Relaxed surfaces of TaMo2O8 (Cm)

Miller indices refer to the conventional cell with roughly a = 9.5 Å, b = 6.0 Å, c = 6.7 Å, beta = 97.1°. A slab's termination, or an adsorbate's site, needn't be the most stable one. Unless it was free, the lattice is the bulk crystal's, which may come from another functional.

A (112) slab with OH added as an adsorbate (1 H, 12 Mo, 49 O and 6 Ta atoms, net moment 1 μB), relaxed in r2SCAN+U with the first 14 atoms held:
68
Lattice="11.1151 0 0 0.1079 12.1598 0 0 0 25.2743" pbc="T T F"
O 4.064 4.788 6.495
O 9.621 4.789 6.495
Mo 3.995 4.824 8.144
Mo 9.553 4.823 8.144
O 2.726 3.459 8.612
O 8.284 3.458 8.612
O 3.055 6.501 8.623
O 8.613 6.501 8.623
O 1.29 10.446 8.584
O 6.848 10.445 8.584
O 5.398 3.53 8.661
O 10.956 3.53 8.661
O 0.183 7.34 8.812
O 5.742 7.342 8.812
O 1.254 1.209 9.497
O 6.844 1.224 9.456
Mo 1.56 6.767 9.67
Mo 7.118 6.788 9.693
Ta 1.266 3.102 9.798
Ta 6.815 3.13 9.809
Mo 6.914 11.562 9.828
Mo 1.428 11.529 9.853
O 1.195 5.14 10.304
O 6.785 5.136 10.309
O 8.406 11.168 10.921
O 1.979 7.833 11.019
O 7.492 7.887 11.007
O 2.853 11.142 11
O 4.038 5.95 11.053
O 11.168 11.15 11.1
O 5.634 11.198 11.169
O 5.533 2.807 11.348
O 2.621 2.925 11.317
O 8.183 2.947 11.336
O 11.087 2.897 11.361
O 9.346 6.031 11.541
O 9.68 8.994 12.143
Mo 3.653 7.104 12.24
O 4.218 8.958 12.159
Mo 4.046 2.47 12.315
Mo 9.616 2.541 12.321
Ta 4.196 10.829 12.327
Ta 9.701 10.955 12.262
Mo 9.067 7.321 12.626
O 3.96 0.727 12.723
O 9.584 0.768 12.69
O 2.274 6.682 13.499
O 4.988 6.695 13.505
O 7.632 7.194 13.614
O 4.053 3.385 13.722
O 9.63 3.443 13.737
O 8.287 10.797 13.724
O 2.715 10.666 13.779
O 10.369 6.999 13.916
O 10.982 10.802 13.886
O 5.412 10.834 13.962
Ta 0.964 7.011 14.788
Mo 1.323 10.513 14.866
Mo 6.932 10.6 14.887
Ta 5.978 7.189 15.054
O 1.223 8.786 15.53
O 6.93 8.928 15.554
O 6.56 5.825 15.915
O 1.027 5.826 16.029
O 4.414 7.754 16.021
O 1.417 11.634 16.109
O 7.059 11.725 16.127
H 4.139 7.384 16.864

A (112) slab with O added as an adsorbate (12 Mo, 49 O and 6 Ta atoms), relaxed in r2SCAN+U with the first 14 atoms held:
67
Lattice="11.1151 0 0 0.1079 12.1598 0 0 0 25.2743" pbc="T T F"
O 4.064 4.788 6.495
O 9.621 4.789 6.495
Mo 3.995 4.824 8.144
Mo 9.553 4.823 8.144
O 2.726 3.459 8.612
O 8.284 3.458 8.612
O 3.055 6.501 8.623
O 8.613 6.501 8.623
O 1.29 10.446 8.584
O 6.848 10.445 8.584
O 5.398 3.53 8.661
O 10.956 3.53 8.661
O 0.183 7.34 8.812
O 5.742 7.342 8.812
O 1.279 1.208 9.511
O 6.866 1.208 9.48
Mo 1.558 6.778 9.674
Mo 7.113 6.775 9.675
Ta 1.262 3.09 9.804
Ta 6.82 3.084 9.797
Mo 1.281 11.522 9.87
Mo 6.844 11.531 9.861
O 1.233 5.15 10.292
O 6.775 5.148 10.288
O 8.354 11.144 10.912
O 2.796 11.16 10.925
O 7.541 7.833 11.041
O 1.975 7.858 11.022
O 5.563 11.221 11.209
O 11.117 11.18 11.204
O 5.523 2.806 11.332
O 11.085 2.874 11.348
O 2.62 3.032 11.327
O 8.169 3.057 11.323
O 4.12 6.08 11.35
O 9.766 6.112 11.363
O 4.11 9.037 12.232
Mo 4.034 2.537 12.313
Mo 9.588 2.563 12.307
O 9.633 9.04 12.292
Ta 4.052 10.91 12.326
Ta 9.594 10.914 12.325
Mo 3.469 7.227 12.41
Mo 9.039 7.202 12.423
O 3.86 0.8 12.712
O 9.444 0.816 12.651
O 7.55 6.494 13.417
O 1.983 6.742 13.491
O 9.626 3.449 13.734
O 4.112 3.47 13.71
O 2.52 10.764 13.706
O 8.089 10.876 13.702
O 4.604 7.023 13.989
O 10.103 7.036 14.037
O 5.218 10.931 14.018
O 10.793 10.991 14.011
Ta 6.273 6.771 14.759
Ta 0.691 7.086 14.825
Mo 6.748 10.464 14.817
Mo 1.185 10.619 14.881
O 6.755 8.675 15.107
O 1.081 8.885 15.498
O 6.203 5.238 15.865
O 0.783 5.929 16.091
O 1.396 11.692 16.15
O 6.914 11.3 16.262
O 6.502 6.468 16.641

A (112) slab with O2H added as an adsorbate (1 H, 12 Mo, 50 O and 6 Ta atoms, net moment 1 μB), relaxed in r2SCAN+U with the first 14 atoms held:
69
Lattice="11.1151 0 0 0.1079 12.1598 0 0 0 25.2743" pbc="T T F"
O 4.064 4.788 6.495
O 9.621 4.789 6.495
Mo 3.995 4.824 8.144
Mo 9.553 4.823 8.144
O 2.726 3.459 8.612
O 8.284 3.458 8.612
O 3.055 6.501 8.623
O 8.613 6.501 8.623
O 1.29 10.446 8.584
O 6.848 10.445 8.584
O 5.398 3.53 8.661
O 10.956 3.53 8.661
O 0.183 7.34 8.812
O 5.742 7.342 8.812
O 1.29 1.22 9.462
O 6.832 1.222 9.467
Mo 1.56 6.775 9.671
Mo 7.118 6.781 9.677
Ta 1.263 3.103 9.803
Ta 6.82 3.107 9.804
Mo 1.382 11.551 9.84
Mo 6.936 11.551 9.84
O 1.227 5.147 10.3
O 6.789 5.149 10.301
O 2.861 11.157 10.931
O 8.42 11.196 10.933
O 1.99 7.847 11.017
O 7.543 7.857 11.02
O 5.638 11.173 11.168
O 11.199 11.222 11.174
O 11.094 2.851 11.347
O 2.626 2.973 11.32
O 8.182 2.992 11.319
O 4.118 6.026 11.257
O 5.535 2.844 11.351
O 9.658 6.06 11.379
O 4.165 8.998 12.184
O 9.742 9.047 12.182
Mo 4.048 2.509 12.313
Mo 9.604 2.541 12.316
Mo 3.537 7.181 12.349
Ta 4.155 10.872 12.293
Ta 9.711 10.914 12.298
Mo 9.066 7.253 12.424
O 3.95 0.762 12.693
O 9.498 0.802 12.713
O 2.096 6.694 13.484
O 7.6 6.881 13.565
O 4.069 3.415 13.728
O 9.632 3.463 13.721
O 2.645 10.728 13.718
O 8.209 10.759 13.718
O 4.728 6.943 13.857
O 10.235 7.061 13.965
O 5.351 10.882 13.971
O 10.912 10.949 13.979
Ta 0.793 7.061 14.797
Ta 6.266 7.048 14.895
Mo 1.295 10.584 14.869
Mo 6.862 10.572 14.87
O 1.187 8.852 15.491
O 6.824 8.854 15.507
O 6.485 5.649 15.95
O 0.833 5.892 16.06
O 1.488 11.66 16.14
O 7.024 11.663 16.133
O 4.778 7.467 16.6
H 5.514 5.848 17.023
O 4.77 6.47 17.456

A (112) slab with OH added as an adsorbate (1 H, 12 Mo, 49 O and 6 Ta atoms, net moment 1 μB), relaxed in r2SCAN+U with the first 20 atoms held:
68
Lattice="11.1151 0 0 0.1079 12.1598 0 0 0 25.2743" pbc="T T F"
O 0.63 5.994 6.501
O 6.187 5.994 6.501
O 1.07 11.717 6.495
O 6.628 11.717 6.495
O 1.023 8.93 7.232
O 6.58 8.93 7.232
Ta 0.747 7.077 7.833
Ta 6.305 7.077 7.833
Mo 1.028 10.676 7.806
Mo 6.586 10.676 7.806
O 5.127 10.98 8.77
O 10.685 10.98 8.77
O 4.768 7.016 8.874
O 10.326 7.016 8.874
O 2.454 10.945 8.854
O 8.011 10.945 8.855
O 4.127 3.4 8.988
O 9.684 3.4 8.988
O 2.162 6.61 8.986
O 7.719 6.61 8.986
O 3.826 0.796 9.906
O 9.497 0.758 10.012
Mo 3.425 7.233 10.254
Mo 8.988 7.167 10.256
Mo 4.174 2.478 10.386
Mo 9.752 2.482 10.405
O 9.319 9.044 10.384
Ta 9.423 10.913 10.357
Ta 3.812 11 10.404
O 3.8 9.115 10.457
O 0.224 2.659 11.249
O 5.755 2.597 11.25
O 9.62 6.093 11.406
O 4.06 6.167 11.401
O 8.399 2.887 11.498
O 2.87 2.968 11.491
O 1.693 7.736 11.55
O 7.265 7.702 11.549
O 10.939 10.923 11.517
O 5.253 11.274 11.627
O 2.413 11.414 11.63
O 8.147 11.311 11.717
O 1.358 5.019 11.934
O 6.893 4.979 11.922
Mo 1.371 6.522 12.805
Mo 6.929 6.486 12.794
Mo 0.933 11.756 12.802
Ta 1.407 3.098 12.889
Ta 6.923 3.07 12.888
Mo 6.663 11.577 12.864
H 9.491 0.075 12.966
O 10.3 0.512 13.26
O 1.567 1.245 13.343
O 6.812 1.209 13.398
O 5.443 3.787 13.801
O 11.018 3.758 13.805
O 5.429 6.577 13.762
O 10.981 6.552 13.772
O 8.286 6.42 13.944
O 2.719 3.824 14.018
O 8.266 3.76 14.001
O 2.735 6.475 13.951
O 6.756 10.342 13.992
O 1.152 10.641 14.027
Mo 9.697 5.042 14.433
Mo 4.144 5.096 14.447
O 4.282 5.13 16.092
O 9.82 5.075 16.078

A (112) slab with O added as an adsorbate (12 Mo, 49 O and 6 Ta atoms), relaxed in r2SCAN+U with the first 20 atoms held:
67
Lattice="11.1151 0 0 0.1079 12.1598 0 0 0 25.2743" pbc="T T F"
O 0.63 5.994 6.501
O 6.187 5.994 6.501
O 1.07 11.717 6.495
O 6.628 11.717 6.495
O 1.023 8.93 7.232
O 6.58 8.93 7.232
Ta 0.747 7.077 7.833
Ta 6.305 7.077 7.833
Mo 1.028 10.676 7.806
Mo 6.586 10.676 7.806
O 5.127 10.98 8.77
O 10.685 10.98 8.77
O 4.768 7.016 8.874
O 10.326 7.016 8.874
O 2.454 10.945 8.854
O 8.011 10.945 8.855
O 4.127 3.4 8.988
O 9.684 3.4 8.988
O 2.162 6.61 8.986
O 7.719 6.61 8.986
O 3.816 0.776 9.885
O 9.339 0.779 9.884
Mo 3.43 7.197 10.254
Mo 8.987 7.202 10.256
Mo 4.079 2.457 10.378
Mo 9.625 2.458 10.377
Ta 3.845 10.952 10.39
Ta 9.426 10.954 10.389
O 3.832 9.069 10.451
O 9.407 9.072 10.456
O 0.037 2.599 11.328
O 5.601 2.605 11.331
O 2.684 2.843 11.441
O 8.241 2.868 11.441
O 4.029 6.095 11.391
O 9.592 6.101 11.389
O 1.66 7.7 11.535
O 7.226 7.708 11.535
O 2.468 11.296 11.626
O 5.257 11.272 11.623
O 8.045 11.276 11.644
O 10.837 11.307 11.6
O 1.267 4.972 11.925
O 6.825 4.988 11.933
Mo 1.288 6.497 12.78
Mo 6.847 6.505 12.783
Ta 1.291 3.086 12.877
Ta 6.856 3.065 12.896
Mo 1.095 11.593 12.904
Mo 6.659 11.578 12.869
O 1.19 1.182 13.397
O 6.782 1.215 13.423
O 10.9 6.571 13.748
O 5.403 3.788 13.847
O 10.965 3.792 13.845
O 5.34 6.57 13.754
O 2.642 6.422 13.927
O 8.203 6.43 13.934
O 2.667 3.752 13.968
O 8.232 3.762 13.978
O 6.686 10.32 13.977
O 1.726 10.261 14.082
O 0.273 10.396 14.126
Mo 4.067 5.069 14.43
Mo 9.619 5.074 14.435
O 4.162 5.115 16.077
O 9.726 5.123 16.082

A (112) slab with O added as an adsorbate (12 Mo, 49 O and 6 Ta atoms), relaxed in r2SCAN+U with the first 20 atoms held:
67
Lattice="11.1151 0 0 0.1079 12.1598 0 0 0 25.2743" pbc="T T F"
O 0.63 5.994 6.501
O 6.187 5.994 6.501
O 1.07 11.717 6.495
O 6.628 11.717 6.495
O 1.023 8.93 7.232
O 6.58 8.93 7.232
Ta 0.747 7.077 7.833
Ta 6.305 7.077 7.833
Mo 1.028 10.676 7.806
Mo 6.586 10.676 7.806
O 5.127 10.98 8.77
O 10.685 10.98 8.77
O 4.768 7.016 8.874
O 10.326 7.016 8.874
O 2.454 10.945 8.854
O 8.011 10.945 8.855
O 4.127 3.4 8.988
O 9.684 3.4 8.988
O 2.162 6.61 8.986
O 7.719 6.61 8.986
O 3.817 0.803 9.904
O 9.417 0.769 9.973
Mo 3.431 7.31 10.156
Mo 8.986 7.188 10.273
Mo 4.145 2.494 10.398
Mo 9.698 2.473 10.401
O 9.355 9.039 10.4
Ta 9.421 10.931 10.382
O 3.794 9.037 10.452
Ta 3.753 11.102 10.496
O 0.14 2.603 11.301
O 5.696 2.638 11.286
O 4.007 6.25 11.338
O 9.614 6.087 11.395
O 1.695 7.686 11.413
O 8.337 2.892 11.484
O 2.801 2.969 11.451
O 7.268 7.703 11.542
O 10.924 11.038 11.505
O 8.082 11.248 11.667
O 5.248 11.259 11.658
O 2.432 11.373 11.659
O 1.316 4.997 11.92
O 6.874 4.995 11.942
Mo 1.354 6.516 12.737
Mo 6.924 6.503 12.809
Ta 1.384 3.037 12.909
Ta 6.914 3.073 12.919
Mo 6.685 11.568 12.892
Mo 0.68 11.7 13.074
O 1.496 1.228 13.363
O 6.774 1.221 13.405
O 5.405 6.58 13.746
O 10.982 6.552 13.728
O 10.237 0.046 13.799
O 11.01 3.744 13.824
O 5.443 3.801 13.835
O 2.721 6.461 13.873
O 2.723 3.805 13.993
O 8.272 3.762 14.011
O 8.282 6.424 13.953
O 6.645 10.312 13.998
O 1.234 10.444 14.051
Mo 9.706 5.047 14.432
Mo 4.116 5.095 14.445
O 9.832 5.1 16.075
O 4.214 5.153 16.091

A (112) slab with O added as an adsorbate (12 Mo, 49 O and 6 Ta atoms, net moment 2 μB), relaxed in r2SCAN+U with the first 20 atoms held:
67
Lattice="11.1151 0 0 0.1079 12.1598 0 0 0 25.2743" pbc="T T F"
O 0.63 5.994 6.501
O 6.187 5.994 6.501
O 1.07 11.717 6.495
O 6.628 11.717 6.495
O 1.023 8.93 7.232
O 6.58 8.93 7.232
Ta 0.747 7.077 7.833
Ta 6.305 7.077 7.833
Mo 1.028 10.676 7.806
Mo 6.586 10.676 7.806
O 5.127 10.98 8.77
O 10.685 10.98 8.77
O 4.768 7.016 8.874
O 10.326 7.016 8.874
O 2.454 10.945 8.854
O 8.011 10.945 8.855
O 4.127 3.4 8.988
O 9.684 3.4 8.988
O 2.162 6.61 8.986
O 7.719 6.61 8.986
O 3.828 0.8 9.894
O 9.518 0.761 10.006
Mo 3.425 7.24 10.25
Mo 8.988 7.182 10.251
Mo 4.17 2.479 10.386
Mo 9.758 2.49 10.409
O 9.325 9.055 10.368
Ta 9.395 10.93 10.359
Ta 3.844 11.003 10.398
O 3.81 9.122 10.456
O 5.753 2.606 11.245
O 0.234 2.743 11.222
O 9.613 6.115 11.412
O 4.059 6.18 11.404
O 8.394 2.908 11.488
O 2.865 2.952 11.502
O 7.252 7.729 11.534
O 1.695 7.772 11.548
O 10.897 10.885 11.573
O 5.241 11.295 11.641
O 8.051 11.276 11.63
O 2.425 11.429 11.635
O 6.885 5.007 11.908
O 1.369 5.061 11.936
Mo 6.916 6.517 12.78
Mo 1.368 6.563 12.807
Mo 0.955 11.757 12.764
O 10.332 0.595 12.874
Ta 1.389 3.138 12.881
Ta 6.92 3.104 12.876
Mo 6.676 11.622 12.868
O 6.79 1.246 13.411
O 1.478 1.286 13.376
O 5.436 3.82 13.781
O 11.001 3.803 13.793
O 5.418 6.606 13.752
O 10.973 6.594 13.768
O 8.271 6.46 13.933
O 8.259 3.799 13.992
O 2.71 3.853 14.012
O 2.728 6.511 13.959
O 6.671 10.383 13.994
O 1.075 10.73 14.08
Mo 4.136 5.124 14.438
Mo 9.684 5.089 14.423
O 9.802 5.119 16.068
O 4.281 5.15 16.082

A (112) slab with O added as an adsorbate (12 Mo, 49 O and 6 Ta atoms), relaxed in r2SCAN+U with the first 20 atoms held:
67
Lattice="11.1151 0 0 0.1079 12.1598 0 0 0 25.2743" pbc="T T F"
O 0.63 5.994 6.501
O 6.187 5.994 6.501
O 1.07 11.717 6.495
O 6.628 11.717 6.495
O 1.023 8.93 7.232
O 6.58 8.93 7.232
Ta 0.747 7.077 7.833
Ta 6.305 7.077 7.833
Mo 1.028 10.676 7.806
Mo 6.586 10.676 7.806
O 5.127 10.98 8.77
O 10.685 10.98 8.77
O 4.768 7.016 8.874
O 10.326 7.016 8.874
O 2.454 10.945 8.854
O 8.011 10.945 8.855
O 4.127 3.4 8.988
O 9.684 3.4 8.988
O 2.162 6.61 8.986
O 7.719 6.61 8.986
O 3.858 0.781 9.92
O 9.407 0.751 9.994
Mo 3.425 7.241 10.261
Mo 8.986 7.164 10.252
Ta 9.47 10.906 10.334
Mo 4.113 2.481 10.388
Mo 9.672 2.472 10.399
O 9.331 9.041 10.388
O 3.812 9.119 10.492
Ta 3.682 11.013 10.455
O 0.08 2.621 11.344
O 5.642 2.636 11.332
O 2.73 2.949 11.403
O 8.28 2.873 11.444
O 9.604 6.088 11.407
O 4.045 6.155 11.397
O 1.67 7.728 11.533
O 10.895 11.01 11.512
O 7.255 7.706 11.558
O 2.383 11.394 11.626
O 8.085 11.251 11.723
O 5.22 11.354 11.765
O 1.299 5.018 11.938
O 6.857 4.98 11.929
Mo 1.33 6.525 12.793
Mo 6.899 6.496 12.801
Mo 6.681 11.639 12.763
Ta 1.387 3.069 12.904
Ta 6.887 3.111 12.899
Mo 0.705 11.744 13.061
O 6.739 1.192 13.381
O 1.514 1.253 13.364
O 10.235 0.095 13.724
O 5.4 6.608 13.766
O 10.939 6.562 13.772
O 5.468 3.827 13.877
O 11.034 3.769 13.866
O 8.254 6.406 13.943
O 2.697 6.471 13.937
O 8.282 3.744 13.967
O 2.751 3.815 13.969
O 1.246 10.531 14.093
O 6.652 10.58 14.059
Mo 9.695 5.049 14.44
Mo 4.111 5.121 14.455
O 9.773 5.097 16.087
O 4.203 5.168 16.101

A (112) slab with O added as an adsorbate (12 Mo, 49 O and 6 Ta atoms), relaxed in r2SCAN+U with the first 20 atoms held:
67
Lattice="11.1151 0 0 0.1079 12.1598 0 0 0 25.2743" pbc="T T F"
O 0.63 5.994 6.501
O 6.187 5.994 6.501
O 1.07 11.717 6.495
O 6.628 11.717 6.495
O 1.023 8.93 7.232
O 6.58 8.93 7.232
Ta 0.747 7.077 7.833
Ta 6.305 7.077 7.833
Mo 1.028 10.676 7.806
Mo 6.586 10.676 7.806
O 5.127 10.98 8.77
O 10.685 10.98 8.77
O 4.768 7.016 8.874
O 10.326 7.016 8.874
O 2.454 10.945 8.854
O 8.011 10.945 8.855
O 4.127 3.4 8.988
O 9.684 3.4 8.988
O 2.162 6.61 8.986
O 7.719 6.61 8.986
O 3.855 0.783 9.921
O 9.399 0.756 9.996
Mo 3.427 7.239 10.261
Mo 8.986 7.165 10.251
Ta 9.468 10.906 10.333
Mo 4.148 2.477 10.386
Mo 9.702 2.47 10.399
O 9.334 9.041 10.388
O 3.808 9.117 10.49
Ta 3.681 11.012 10.455
O 0.143 2.597 11.296
O 5.712 2.61 11.28
O 9.608 6.088 11.404
O 4.05 6.152 11.397
O 8.347 2.885 11.488
O 2.807 2.956 11.453
O 1.669 7.72 11.541
O 10.893 11.014 11.51
O 7.258 7.705 11.566
O 2.38 11.391 11.623
O 8.083 11.243 11.722
O 5.219 11.35 11.763
O 1.32 5.005 11.934
O 6.87 4.973 11.932
Mo 1.343 6.509 12.796
Mo 6.913 6.488 12.806
Mo 6.68 11.633 12.763
Ta 1.397 3.059 12.9
Ta 6.894 3.101 12.891
Mo 0.705 11.742 13.061
O 1.522 1.245 13.369
O 6.744 1.185 13.379
O 10.233 0.099 13.719
O 11.007 3.741 13.82
O 5.438 3.8 13.83
O 10.955 6.536 13.774
O 5.413 6.586 13.769
O 2.711 6.466 13.942
O 8.254 3.742 14
O 2.721 3.812 14.006
O 8.266 6.403 13.952
O 1.239 10.525 14.09
O 6.65 10.572 14.057
Mo 9.695 5.027 14.441
Mo 4.112 5.104 14.455
O 4.234 5.145 16.1
O 9.808 5.059 16.086

A (112) slab with O2H added as an adsorbate (1 H, 12 Mo, 50 O and 6 Ta atoms, net moment 1 μB), relaxed in r2SCAN+U with the first 20 atoms held:
69
Lattice="11.1151 0 0 0.1079 12.1598 0 0 0 25.2743" pbc="T T F"
O 0.63 5.994 6.501
O 6.187 5.994 6.501
O 1.07 11.717 6.495
O 6.628 11.717 6.495
O 1.023 8.93 7.232
O 6.58 8.93 7.232
Ta 0.747 7.077 7.833
Ta 6.305 7.077 7.833
Mo 1.028 10.676 7.806
Mo 6.586 10.676 7.806
O 5.127 10.98 8.77
O 10.685 10.98 8.77
O 4.768 7.016 8.874
O 10.326 7.016 8.874
O 2.454 10.945 8.854
O 8.011 10.945 8.855
O 4.127 3.4 8.988
O 9.684 3.4 8.988
O 2.162 6.61 8.986
O 7.719 6.61 8.986
O 3.829 0.791 9.894
O 9.48 0.755 10.003
Mo 3.422 7.243 10.25
Mo 8.99 7.163 10.256
Ta 9.395 10.905 10.33
Mo 4.142 2.476 10.385
Mo 9.707 2.478 10.402
O 9.359 9.035 10.392
Ta 3.839 11.013 10.446
O 3.801 9.124 10.475
O 0.152 2.642 11.29
O 5.705 2.622 11.268
O 9.61 6.076 11.4
O 4.041 6.169 11.4
O 2.804 2.934 11.47
O 8.337 2.88 11.478
O 1.669 7.732 11.538
O 7.258 7.706 11.543
O 7.996 11.249 11.533
O 10.869 10.978 11.588
O 5.23 11.306 11.696
O 2.403 11.419 11.655
O 1.326 5.006 11.928
O 6.866 4.991 11.926
Mo 1.34 6.516 12.788
Mo 6.899 6.5 12.792
Mo 0.924 11.669 12.839
Ta 1.372 3.084 12.892
Ta 6.89 3.078 12.891
Mo 6.743 11.583 12.876
O 1.45 1.224 13.342
O 6.744 1.23 13.413
O 10.311 0.407 13.632
O 5.427 3.808 13.816
O 11.001 3.768 13.821
O 5.396 6.59 13.761
O 10.952 6.56 13.761
O 8.253 6.426 13.945
O 2.698 6.471 13.941
O 9.383 11.577 13.886
O 2.706 3.808 14.003
O 8.253 3.761 13.992
O 6.643 10.335 13.993
O 1.207 10.518 14.019
Mo 4.111 5.103 14.443
Mo 9.672 5.052 14.428
H 9.472 11.468 14.844
O 4.231 5.142 16.09
O 9.786 5.09 16.075

A (112) slab with O2H added as an adsorbate (1 H, 12 Mo, 50 O and 6 Ta atoms, net moment 1 μB), relaxed in r2SCAN+U with the first 20 atoms held:
69
Lattice="11.1151 0 0 0.1079 12.1598 0 0 0 25.2743" pbc="T T F"
O 0.63 5.994 6.501
O 6.187 5.994 6.501
O 1.07 11.717 6.495
O 6.628 11.717 6.495
O 1.023 8.93 7.232
O 6.58 8.93 7.232
Ta 0.747 7.077 7.833
Ta 6.305 7.077 7.833
Mo 1.028 10.676 7.806
Mo 6.586 10.676 7.806
O 5.127 10.98 8.77
O 10.685 10.98 8.77
O 4.768 7.016 8.874
O 10.326 7.016 8.874
O 2.454 10.945 8.854
O 8.011 10.945 8.855
O 4.127 3.4 8.988
O 9.684 3.4 8.988
O 2.162 6.61 8.986
O 7.719 6.61 8.986
O 3.849 0.782 9.925
O 9.433 0.756 9.999
Mo 3.427 7.243 10.259
Mo 8.986 7.167 10.252
Ta 9.464 10.906 10.338
Mo 4.137 2.483 10.39
Mo 9.7 2.476 10.402
O 9.345 9.037 10.384
Ta 3.713 11.013 10.44
O 3.834 9.126 10.488
O 0.135 2.64 11.297
O 5.694 2.627 11.287
O 2.79 2.954 11.448
O 9.604 6.09 11.408
O 4.052 6.16 11.393
O 8.329 2.875 11.481
O 1.684 7.741 11.537
O 7.252 7.71 11.551
O 10.797 11.016 11.604
O 7.947 11.238 11.562
O 2.37 11.366 11.612
O 5.179 11.379 11.814
O 1.322 5.028 11.931
O 6.868 4.979 11.929
Mo 1.34 6.527 12.791
Mo 6.903 6.498 12.796
Mo 6.693 11.637 12.763
Ta 1.379 3.065 12.906
Ta 6.893 3.108 12.893
Mo 0.875 11.642 13.017
O 6.723 1.196 13.382
O 1.474 1.273 13.382
O 10.286 0.357 13.794
O 5.44 3.812 13.836
O 11.003 3.783 13.829
O 5.402 6.599 13.758
O 10.951 6.569 13.769
O 8.253 6.427 13.946
O 2.703 6.478 13.943
O 9.283 11.578 13.901
O 2.722 3.822 13.998
O 8.253 3.759 13.996
O 6.673 10.535 14.03
O 1.287 10.491 14.15
Mo 4.106 5.112 14.45
Mo 9.688 5.057 14.435
H 9.252 11.455 14.861
O 9.79 5.099 16.082
O 4.228 5.157 16.096

A (112) slab (12 Mo, 48 O and 6 Ta atoms, net moment 2 μB), relaxed in r2SCAN+U with the first 20 atoms held:
66
Lattice="11.1151 0 0 0.1079 12.1598 0 0 0 25.2743" pbc="T T F"
O 0.63 5.994 6.501
O 6.187 5.994 6.501
O 1.07 11.717 6.495
O 6.628 11.717 6.495
O 1.023 8.93 7.232
O 6.58 8.93 7.232
Ta 0.747 7.077 7.833
Ta 6.305 7.077 7.833
Mo 1.028 10.676 7.806
Mo 6.586 10.676 7.806
O 5.127 10.98 8.77
O 10.685 10.98 8.77
O 4.768 7.016 8.874
O 10.326 7.016 8.874
O 2.454 10.945 8.854
O 8.011 10.945 8.855
O 4.127 3.4 8.988
O 9.684 3.4 8.988
O 2.162 6.61 8.986
O 7.719 6.61 8.986
O 3.847 0.776 9.9
O 9.361 0.765 9.949
Mo 3.429 7.217 10.261
Mo 8.982 7.191 10.252
Mo 4.112 2.469 10.385
Mo 9.668 2.469 10.392
O 9.366 9.06 10.428
Ta 9.487 10.938 10.366
Ta 3.76 10.976 10.382
O 3.858 9.093 10.466
O 0.09 2.617 11.3
O 5.657 2.601 11.307
O 2.744 2.884 11.449
O 4.048 6.122 11.389
O 9.59 6.105 11.4
O 8.299 2.87 11.477
O 1.688 7.73 11.534
O 7.231 7.715 11.544
O 10.804 11.169 11.613
O 2.472 11.321 11.616
O 8.06 11.265 11.733
O 5.226 11.351 11.735
O 1.303 5.012 11.922
O 6.843 4.977 11.926
Mo 1.319 6.51 12.782
Mo 6.874 6.501 12.789
Mo 6.663 11.646 12.768
Ta 1.34 3.032 12.912
Ta 6.87 3.116 12.892
Mo 1.059 11.505 13.023
O 6.748 1.193 13.396
O 1.32 1.266 13.433
O 5.412 3.8 13.835
O 10.964 3.785 13.822
O 5.375 6.59 13.752
O 10.927 6.567 13.753
O 8.224 6.431 13.936
O 2.675 6.458 13.94
O 2.695 3.798 13.998
O 8.228 3.764 13.996
O 6.633 10.574 14.057
O 1.03 10.465 14.344
Mo 4.072 5.093 14.447
Mo 9.665 5.066 14.433
O 4.196 5.137 16.093
O 9.771 5.112 16.08
